Crystal record: KMg4As3 (R-3m)

This crystal was modelled from KMg4Sb3 (R-3m; itself a constructed crystal) by replacing Sb by As.

The geometry is from HSE06 (VASP, 450 eV cutoff) under symmetry constraints. Values from r2SCAN (VASP), the machine-learned potential MACE-MPA-0 and MS2 (VASP) follow a separate relaxation.

Computing times, on virtual CPUs of a shared Intel Xeon server
Method | k-points | One run
HSE06 (VASP) | 4×4×4 | 4.7 min on 6 CPUs
r2SCAN (VASP) | 6×6×6 | 2.4 min on 1 CPU
MS2 (VASP) | 6×6×6 | 4.1 min on 1 CPU
TASK (VASP) | 6×6×6 | 2.3 min on 1 CPU
HSEsol (VASP) | 4×4×4 | 5 min on 4 CPUs
MACE-MPA-0 | n/a | under 1 s on 1 CPU
One run is the wall time to compute the 8-atom cell from scratch, at fixed geometry with those k-points, plus any analysis of its bands, orbitals and charges, which differs between methods. Semilocal runs correct the energies, forces and stresses of HSE06 (VASP) for a coarse k-mesh, and a single run's time leaves them out.

The HSE06 k-mesh is coarse, which can put its gap about 0.05 eV off.

Property | HSE06 | r2SCAN | MACE-MPA-0 | MS2
Band gap (eV) | 1.54 | 1.34 | n/a | 1.30
Formation energy (eV/atom) | −0.757 | −0.802 | −0.632 | −0.686
Volume per atom (Å³) | 25.15 | 25.03 | 25.82 | 25.00
Bulk modulus (GPa) | n/a | n/a | 33 | n/a
Harmonic-mean electron mass (m_e) | 0.154 | 0.165 | n/a | n/a
Harmonic-mean hole mass (m_e) | 0.34 | 0.36 | n/a | 0.36

In HSE06 the gap is direct; the valence edge is mainly As p; the conduction edge is mainly As s and Mg s. TASK in the program VASP disagrees on the harmonic-mean electron mass, giving 0.371 m_e. PBEsol in the program VASP disagrees on the band gap, giving 0.74 eV.

At 0 K, MACE-MPA-0 finds no imaginary vibration in a supercell of 32 atoms.

The crystal is trigonal (R-3m). Its primitive cell in POSCAR format:
KMg4As3
1.0
-4.4008 0 0
2.2004 -3.8112 0
2.2004 1.2704 11.9954
Mg K As
4 1 3
Direct
0.3949 0.1974 0.5923
0.6051 0.8026 0.4077
0.8262 0.4131 0.2393
0.1738 0.5869 0.7607
0 0 0
0 0.5 0.5
0.5366 0.2683 0.8049
0.4634 0.7317 0.1951